Relaxed crystal structures

Ba3Sc4O9 (R-3m), relaxed in PBE0:
{"group": "R-3m", "cell": {"a": 5.779, "c": 23.795}, "sites": [["Ba", "3a", 0, 0, 0], ["Ba", "6c", 0, 0, 0.4206], ["Sc", "6c", 0, 0, 0.1576], ["Sc", "6c", 0, 0, 0.282], ["O", "9e", 0.5, 0, 0], ["O", "18h", 0.1611, 0.8389, 0.777]]}

Ba2Sc2O5 (Pbam), relaxed in PBE0:
{"group": "Pbam", "cell": {"a": 5.964, "b": 11.796, "c": 3.986}, "sites": [["Ba", "4g", 0.2364, 0.1256, 0], ["Sc", "4h", 0.2349, 0.867, 0.5], ["O", "2b", 0, 0, 0.5], ["O", "4g", 0.1938, 0.4015, 0], ["O", "4h", 0.019, 0.7416, 0.5]]}

Ba2Sc2O5 (Ima2), relaxed in PBE0:
{"group": "Ima2", "cell": {"a": 16.267, "b": 6.059, "c": 5.927}, "sites": [["Ba", "8c", 0.1088, 0.0152, 0.5], ["Sc", "4a", 0, 0, 0.0031], ["Sc", "4b", 0.25, 0.9309, 0.9713], ["O", "8c", 0.9924, 0.253, 0.2513], ["O", "8c", 0.1377, 0.0494, 0.0145], ["O", "4b", 0.25, 0.8449, 0.65]]}

Ba3Ga4O9 (P-1), relaxed in PBE0:
{"group": "P-1", "cell": {"a": 7.039, "b": 8.3, "c": 9.979, "alpha": 85.03, "beta": 73.58, "gamma": 73.97}, "sites": [["Ba", "2i", 0.052, 0.0563, 0.1894], ["Ba", "2i", 0.1779, 0.5644, 0.1616], ["Ba", "2i", 0.2987, 0.2157, 0.4637], ["Ga", "2i", 0.2596, 0.7314, 0.4348], ["Ga", "2i", 0.3339, 0.557, 0.7309], ["Ga", "2i", 0.4063, 0.1797, 0.8034], ["Ga", "2i", 0.4361, 0.816, 0.9136], ["O", "2i", 0.0346, 0.8002, 0.3687], ["O", "2i", 0.1979, 0.7174, 0.6263], ["O", "2i", 0.2209, 0.3781, 0.7778], ["O", "2i", 0.2646, 0.0259, 0.8881], ["O", "2i", 0.2877, 0.6683, 0.8948], ["O", "2i", 0.3041, 0.2359, 0.1973], ["O", "2i", 0.3901, 0.5154, 0.361], ["O", "2i", 0.411, 0.7963, 0.1037], ["O", "2i", 0.4308, 0.878, 0.3794]]}

BaZnO2 (P3121), relaxed in PBE0:
{"group": "P3_121", "cell": {"a": 5.887, "c": 6.723}, "sites": [["Ba", "3a", 0.3457, 0, "1/3"], ["Zn", "3b", 0.418, 0, "5/6"], ["O", "6c", 0.1242, 0.7025, 0.957]]}

BaCu2O2 (I41/amd), relaxed in PBE0:
{"group": "I4_1/amd", "origin": 2, "cell": {"a": 5.752, "c": 10.046}, "sites": [["Ba", "4a", 0, 0.75, 0.125], ["Cu", "8d", 0, 0, 0.5], ["O", "8e", 0, 0.25, 0.1367]]}

Ba2LaCu2NbO8 (I4/mcm), relaxed in PBE0:
{"group": "I4/mcm", "cell": {"a": 5.597, "c": 24.181}, "sites": [["Ba", "8g", 0, 0.5, 0.0971], ["La", "4b", 0, 0.5, 0.25], ["Cu", "8f", 0, 0, 0.177], ["Nb", "4c", 0, 0, 0], ["O", "8f", 0, 0, 0.0803], ["O", "8h", 0.2151, 0.7151, 0], ["O", "16l", 0.2493, 0.7493, 0.3146]]}
